Relaxed structures from a DFT study of TiN (Fm-3m); in compression along [111]

They can include metastable forms, forms that only their symmetry keeps from distorting, and reference structures, such as a clean host or a free molecule. Many lattices were held, and may come from another functional.

The crystal (TiN), relaxed in r2SCAN with its compressive strain held at 0.8% and its other strains free:
{"group": "R-3m", "cell": {"a": 2.998, "c": 7.27}, "sites": [["N", "3b", 0, 0, 0.5], ["Ti", "3a", 0, 0, 0]]}

The crystal (TiN), relaxed in r2SCAN with its compressive strain held at 2% and its other strains free:
{"group": "R-3m", "cell": {"a": 3.007, "c": 7.182}, "sites": [["N", "3b", 0, 0, 0.5], ["Ti", "3a", 0, 0, 0]]}

The crystal (TiN), relaxed in r2SCAN with its compressive strain held at 4% and its other strains free:
{"group": "R-3m", "cell": {"a": 3.024, "c": 7.036}, "sites": [["N", "3b", 0, 0, 0.5], ["Ti", "3a", 0, 0, 0]]}

The crystal (TiN), relaxed in r2SCAN with its compressive strain held at 6% and its other strains free:
{"group": "R-3m", "cell": {"a": 3.042, "c": 6.889}, "sites": [["N", "3b", 0, 0, 0.5], ["Ti", "3a", 0, 0, 0]]}

The crystal (TiN), relaxed in r2SCAN with its compressive strain held at 8% and its other strains free:
{"group": "R-3m", "cell": {"a": 3.061, "c": 6.743}, "sites": [["N", "3b", 0, 0, 0.5], ["Ti", "3a", 0, 0, 0]]}

The crystal (TiN), relaxed in r2SCAN with its compressive strain held at 10% and its other strains free:
{"group": "R-3m", "cell": {"a": 3.079, "c": 6.596}, "sites": [["N", "3b", 0, 0, 0.5], ["Ti", "3a", 0, 0, 0]]}

The crystal (TiN), relaxed in r2SCAN with its compressive strain held at 12% and its other strains free:
{"group": "R-3m", "cell": {"a": 3.1, "c": 6.45}, "sites": [["N", "3b", 0, 0, 0.5], ["Ti", "3a", 0, 0, 0]]}

The crystal (TiN), relaxed in r2SCAN with its compressive strain held at 14% and its other strains free:
{"group": "R-3m", "cell": {"a": 3.125, "c": 6.303}, "sites": [["N", "3b", 0, 0, 0.5], ["Ti", "3a", 0, 0, 0]]}

The crystal (TiN), relaxed in r2SCAN with its compressive strain held at 16% and its other strains free:
{"group": "R-3m", "cell": {"a": 3.151, "c": 6.156}, "sites": [["N", "3b", 0, 0, 0.5], ["Ti", "3a", 0, 0, 0]]}

The crystal (TiN), relaxed in r2SCAN with its compressive strain held at 18% and its other strains free:
{"group": "R-3m", "cell": {"a": 3.182, "c": 6.01}, "sites": [["N", "3b", 0, 0, 0.5], ["Ti", "3a", 0, 0, 0]]}

The crystal (TiN), relaxed in r2SCAN with its compressive strain held at 22% and its other strains free:
{"group": "R-3m", "cell": {"a": 3.259, "c": 5.717}, "sites": [["N", "3b", 0, 0, 0.5], ["Ti", "3a", 0, 0, 0]]}

The crystal (TiN), relaxed in r2SCAN with its compressive strain held at 21% and its other strains free:
{"group": "R-3m", "cell": {"a": 3.238, "c": 5.79}, "sites": [["N", "3b", 0, 0, 0.5], ["Ti", "3a", 0, 0, 0]]}

The crystal (TiN), relaxed in r2SCAN with its compressive strain held at 20% and its other strains free:
{"group": "R-3m", "cell": {"a": 3.218, "c": 5.863}, "sites": [["N", "3b", 0, 0, 0.5], ["Ti", "3a", 0, 0, 0]]}

The crystal (TiN), relaxed in r2SCAN with its compressive strain held at 19.26% and its other strains free:
{"group": "R-3m", "cell": {"a": 3.204, "c": 5.917}, "sites": [["N", "3b", 0, 0, 0.5], ["Ti", "3a", 0, 0, 0]]}

The crystal (TiN), relaxed in PBEsol with its compressive strain held at 0.8% and its other strains free:
{"group": "R-3m", "cell": {"a": 2.979, "c": 7.223}, "sites": [["N", "3b", 0, 0, 0.5], ["Ti", "3a", 0, 0, 0]]}

The crystal (TiN), relaxed in PBEsol with its compressive strain held at 2% and its other strains free:
{"group": "R-3m", "cell": {"a": 2.988, "c": 7.135}, "sites": [["N", "3b", 0, 0, 0.5], ["Ti", "3a", 0, 0, 0]]}

The crystal (TiN), relaxed in PBEsol with its compressive strain held at 4% and its other strains free:
{"group": "R-3m", "cell": {"a": 3.005, "c": 6.99}, "sites": [["N", "3b", 0, 0, 0.5], ["Ti", "3a", 0, 0, 0]]}

The crystal (TiN), relaxed in PBEsol with its compressive strain held at 6% and its other strains free:
{"group": "R-3m", "cell": {"a": 3.024, "c": 6.844}, "sites": [["N", "3b", 0, 0, 0.5], ["Ti", "3a", 0, 0, 0]]}

The crystal (TiN), relaxed in PBEsol with its compressive strain held at 8% and its other strains free:
{"group": "R-3m", "cell": {"a": 3.044, "c": 6.699}, "sites": [["N", "3b", 0, 0, 0.5], ["Ti", "3a", 0, 0, 0]]}

The crystal (TiN), relaxed in PBEsol with its compressive strain held at 10% and its other strains free:
{"group": "R-3m", "cell": {"a": 3.063, "c": 6.553}, "sites": [["N", "3b", 0, 0, 0.5], ["Ti", "3a", 0, 0, 0]]}

The crystal (TiN), relaxed in PBEsol with its compressive strain held at 12% and its other strains free:
{"group": "R-3m", "cell": {"a": 3.084, "c": 6.407}, "sites": [["N", "3b", 0, 0, 0.5], ["Ti", "3a", 0, 0, 0]]}

The crystal (TiN), relaxed in PBEsol with its compressive strain held at 14% and its other strains free:
{"group": "R-3m", "cell": {"a": 3.109, "c": 6.262}, "sites": [["N", "3b", 0, 0, 0.5], ["Ti", "3a", 0, 0, 0]]}

The crystal (TiN), relaxed in PBEsol with its compressive strain held at 16% and its other strains free:
{"group": "R-3m", "cell": {"a": 3.136, "c": 6.116}, "sites": [["N", "3b", 0, 0, 0.5], ["Ti", "3a", 0, 0, 0]]}

The crystal (TiN), relaxed in PBEsol with its compressive strain held at 18% and its other strains free:
{"group": "R-3m", "cell": {"a": 3.167, "c": 5.97}, "sites": [["N", "3b", 0, 0, 0.5], ["Ti", "3a", 0, 0, 0]]}

The crystal (TiN), relaxed in PBEsol with its compressive strain held at 20% and its other strains free:
{"group": "R-3m", "cell": {"a": 3.203, "c": 5.825}, "sites": [["N", "3b", 0, 0, 0.5], ["Ti", "3a", 0, 0, 0]]}

The crystal (TiN), relaxed in PBEsol with its compressive strain held at 22% and its other strains free:
{"group": "R-3m", "cell": {"a": 3.245, "c": 5.679}, "sites": [["N", "3b", 0, 0, 0.5], ["Ti", "3a", 0, 0, 0]]}

The crystal (TiN), relaxed in PBEsol with its compressive strain held at 21% and its other strains free:
{"group": "R-3m", "cell": {"a": 3.224, "c": 5.752}, "sites": [["N", "3b", 0, 0, 0.5], ["Ti", "3a", 0, 0, 0]]}

The crystal (TiN), relaxed in PBEsol with its compressive strain held at 19.14% and its other strains free:
{"group": "R-3m", "cell": {"a": 3.188, "c": 5.887}, "sites": [["N", "3b", 0, 0, 0.5], ["Ti", "3a", 0, 0, 0]]}

The crystal (TiN), relaxed in RPBE with its compressive strain held at 0.8% and its other strains free:
{"group": "R-3m", "cell": {"a": 3.027, "c": 7.341}, "sites": [["N", "3b", 0, 0, 0.5], ["Ti", "3a", 0, 0, 0]]}

The crystal (TiN), relaxed in RPBE with its compressive strain held at 2% and its other strains free:
{"group": "R-3m", "cell": {"a": 3.036, "c": 7.252}, "sites": [["N", "3b", 0, 0, 0.5], ["Ti", "3a", 0, 0, 0]]}

The crystal (TiN), relaxed in RPBE with its compressive strain held at 4% and its other strains free:
{"group": "R-3m", "cell": {"a": 3.053, "c": 7.104}, "sites": [["N", "3b", 0, 0, 0.5], ["Ti", "3a", 0, 0, 0]]}

The crystal (TiN), relaxed in RPBE with its compressive strain held at 6% and its other strains free:
{"group": "R-3m", "cell": {"a": 3.071, "c": 6.956}, "sites": [["N", "3b", 0, 0, 0.5], ["Ti", "3a", 0, 0, 0]]}

The crystal (TiN), relaxed in RPBE with its compressive strain held at 8% and its other strains free:
{"group": "R-3m", "cell": {"a": 3.09, "c": 6.808}, "sites": [["N", "3b", 0, 0, 0.5], ["Ti", "3a", 0, 0, 0]]}

The crystal (TiN), relaxed in RPBE with its compressive strain held at 10% and its other strains free:
{"group": "R-3m", "cell": {"a": 3.109, "c": 6.66}, "sites": [["N", "3b", 0, 0, 0.5], ["Ti", "3a", 0, 0, 0]]}

The crystal (TiN), relaxed in RPBE with its compressive strain held at 12% and its other strains free:
{"group": "R-3m", "cell": {"a": 3.13, "c": 6.512}, "sites": [["N", "3b", 0, 0, 0.5], ["Ti", "3a", 0, 0, 0]]}

The crystal (TiN), relaxed in RPBE with its compressive strain held at 14% and its other strains free:
{"group": "R-3m", "cell": {"a": 3.155, "c": 6.364}, "sites": [["N", "3b", 0, 0, 0.5], ["Ti", "3a", 0, 0, 0]]}

The crystal (TiN), relaxed in RPBE with its compressive strain held at 16% and its other strains free:
{"group": "R-3m", "cell": {"a": 3.182, "c": 6.216}, "sites": [["N", "3b", 0, 0, 0.5], ["Ti", "3a", 0, 0, 0]]}

The crystal (TiN), relaxed in RPBE with its compressive strain held at 18% and its other strains free:
{"group": "R-3m", "cell": {"a": 3.213, "c": 6.068}, "sites": [["N", "3b", 0, 0, 0.5], ["Ti", "3a", 0, 0, 0]]}

The crystal (TiN), relaxed in RPBE with its compressive strain held at 22% and its other strains free:
{"group": "R-3m", "cell": {"a": 3.293, "c": 5.772}, "sites": [["N", "3b", 0, 0, 0.5], ["Ti", "3a", 0, 0, 0]]}

The crystal (TiN), relaxed in RPBE with its compressive strain held at 21% and its other strains free:
{"group": "R-3m", "cell": {"a": 3.271, "c": 5.846}, "sites": [["N", "3b", 0, 0, 0.5], ["Ti", "3a", 0, 0, 0]]}

The crystal (TiN), relaxed in RPBE with its compressive strain held at 20% and its other strains free:
{"group": "R-3m", "cell": {"a": 3.251, "c": 5.92}, "sites": [["N", "3b", 0, 0, 0.5], ["Ti", "3a", 0, 0, 0]]}

The crystal (TiN), relaxed in RPBE with its compressive strain held at 19.26% and its other strains free:
{"group": "R-3m", "cell": {"a": 3.237, "c": 5.975}, "sites": [["N", "3b", 0, 0, 0.5], ["Ti", "3a", 0, 0, 0]]}
